Computed properties of BaSr3N2FBr (P2/m)

This crystal was modelled from Ba4N2FBr (R-3m; itself a constructed crystal) by replacing 75% of the Ba by Sr in an ordered pattern.

VASP relaxed the cell in HSE06, with PBE PAW potentials (N, F, Br, Sr_sv, Ba_sv_GW), a 520 eV cutoff, Gaussian smearing of 0.02 eV, 25% exact exchange screened at 0.2 1/Å, and energies, forces and stresses corrected to twice the k-points along each axis by r2SCAN's change. A copy was also relaxed with r2SCAN (VASP) and the machine-learned potential SevenNet-0+D3(BJ).

Computing times, on virtual CPUs of a shared Intel Xeon server
Method | k-points | One run
HSE06 (VASP) | 3×2×1 | 4.7 min on 12 CPUs
r2SCAN (VASP) | 7×4×2 | 5.7 min on 16 CPUs
B3PW91 (VASP) | 4×2×1 | 4.1 min on 16 CPUs
SevenNet-0+D3(BJ) | n/a | under 1 s on 1 CPU
One run is the wall time to compute the 16-atom cell from scratch, at fixed geometry with those k-points, plus any analysis of its bands, orbitals and charges, which differs between methods. Semilocal runs correct the energies, forces and stresses of HSE06 (VASP) for a coarse k-mesh, and a single run's time leaves them out.

The formation energy's elemental references include the Br2 molecule. The HSE06 k-mesh is coarse, which can put its gap about 0.1 eV off.

The crystal is monoclinic (P2/m). Its primitive cell in POSCAR format:
BaSr3N2FBr
1.0
-1.954 -3.3844 0
-5.8705 3.3893 0.0037
1.9635 -1.1336 -13.8189
N F Br Sr Ba
4 2 2 6 2
Direct
0 0.7596 0.2653
0.5 0.2517 0.268
0.5 0.7483 0.732
0 0.2404 0.7347
0 0.5 0.5
0.5 0 0.5
0 0 0
0.5 0.5 0
0 0.8798 0.6357
0 0.1202 0.3643
0.5 0.1101 0.8307
0 0.6096 0.8288
0 0.3904 0.1712
0.5 0.8899 0.1693
0.5 0.3723 0.6255
0.5 0.6277 0.3745

Property | HSE06 | r2SCAN | SevenNet-0+D3(BJ)
Band gap (eV) | 2.63 | 1.85 | n/a
Formation energy (eV/atom) | −1.614 | −1.807 | −1.710
Volume per atom (Å³) | 22.88 | 22.82 | 22.73
Bulk modulus (GPa) | n/a | n/a | 49

In HSE06 the gap is nearly direct in this ordered cell.

At 0 K, SevenNet-0+D3(BJ) finds it unstable, with imaginary vibration at the zone centre (down to 39i cm⁻¹). Its HSE06 energy of mixing from Ba4N2FBr and Sr4N2FBr in the R-3m structure is +10 meV/atom.